Relaxed surfaces of AcVO4 (I41/amd)

Miller indices refer to the conventional cell with roughly a = 7.7 Å, c = 6.7 Å. A slab's termination, or an adsorbate's site, needn't be the most stable one. Unless it was free, the lattice is the bulk crystal's, which may come from another functional.

A (100) slab (6 Ac, 24 O and 6 V atoms), relaxed in r2SCAN:
36
Lattice="6.7113 0 0 0 7.6447 0 0 0 26.0999" pbc="T T F"
O 0.209 1.911 7.983
O 6.502 5.734 7.983
O 4.707 0.582 9.161
V 5.822 1.911 9.224
O 4.707 3.24 9.161
O 2.004 4.405 9.161
V 0.89 5.734 9.224
O 2.004 7.062 9.161
Ac 2.422 1.911 9.28
Ac 4.289 5.734 9.28
O 0.2 1.911 10.585
O 6.511 5.734 10.585
O 3.074 1.911 11.717
O 3.637 5.734 11.717
O 5.24 0.584 13.05
Ac 0.799 1.911 13.05
V 4.16 1.911 13.05
O 5.24 3.238 13.05
O 1.471 4.406 13.05
V 2.551 5.734 13.05
Ac 5.912 5.734 13.05
O 1.471 7.061 13.05
O 3.074 1.911 14.383
O 3.637 5.734 14.383
O 0.2 1.911 15.515
O 6.511 5.734 15.515
Ac 2.422 1.911 16.819
Ac 4.289 5.734 16.819
O 4.707 0.582 16.938
V 5.822 1.911 16.876
O 4.707 3.24 16.938
O 2.004 4.405 16.938
V 0.89 5.734 16.876
O 2.004 7.062 16.938
O 0.209 1.911 18.117
O 6.502 5.734 18.117

A (310) slab (10 Ac, 40 O and 10 V atoms), relaxed in r2SCAN:
60
Lattice="6.7113 0 0 -3.3556 12.0874 0 0 0 29.1976" pbc="T T F"
O 2.941 11.17 7.976
O 1.894 0.532 8.727
V -2.605 11.463 9.154
O 3.476 7.49 9.253
Ac 0.753 11.436 9.254
O -1.489 10.145 9.522
O 1.253 9.13 9.955
O 3.163 3.767 10.333
V 2.394 7.893 10.433
Ac -1.009 7.885 10.489
O 3.011 11.935 10.452
O 1.302 6.597 10.785
O -1.354 5.433 11.006
O 3.585 0.139 11.536
Ac 0.943 4.227 11.546
V 4.257 4.193 11.506
O 3.488 8.3 11.725
O 5.385 2.931 11.887
O 1.446 1.856 12.373
V 2.504 0.586 12.8
Ac 5.865 0.611 12.775
O 3.165 4.65 12.782
O -0.317 8.668 12.795
O -1.946 11.429 13.238
O 1.847 10.335 13.65
O 0.308 5.012 13.86
O 3.591 1.026 14.041
V 0.774 9.073 14.063
Ac 4.125 9.091 14.071
O 1.864 7.816 14.472
O 4.848 6.689 14.726
V -0.774 5.432 15.135
Ac 2.587 5.414 15.127
O -0.235 1.392 15.157
O -0.308 9.493 15.338
O 4.864 4.17 15.548
O 1.946 3.076 15.959
V 0.852 1.832 16.398
Ac 4.202 1.807 16.423
O 0.317 5.837 16.402
O 3.546 9.855 16.416
O 1.909 0.561 16.824
O 1.327 11.574 17.31
O 3.223 6.205 17.472
O -0.229 2.278 17.661
Ac -0.943 10.278 17.652
V 2.454 10.312 17.691
O 1.354 9.072 18.192
O -1.302 7.908 18.413
O 3.7 2.569 18.746
Ac 1.009 6.62 18.709
V 4.317 6.612 18.764
O 3.548 10.738 18.865
O -1.253 5.375 19.243
O 1.489 4.36 19.675
Ac -0.753 3.069 19.944
O 3.235 7.015 19.945
V 2.605 3.041 20.043
O 1.462 1.886 20.47
O 3.77 3.334 21.222
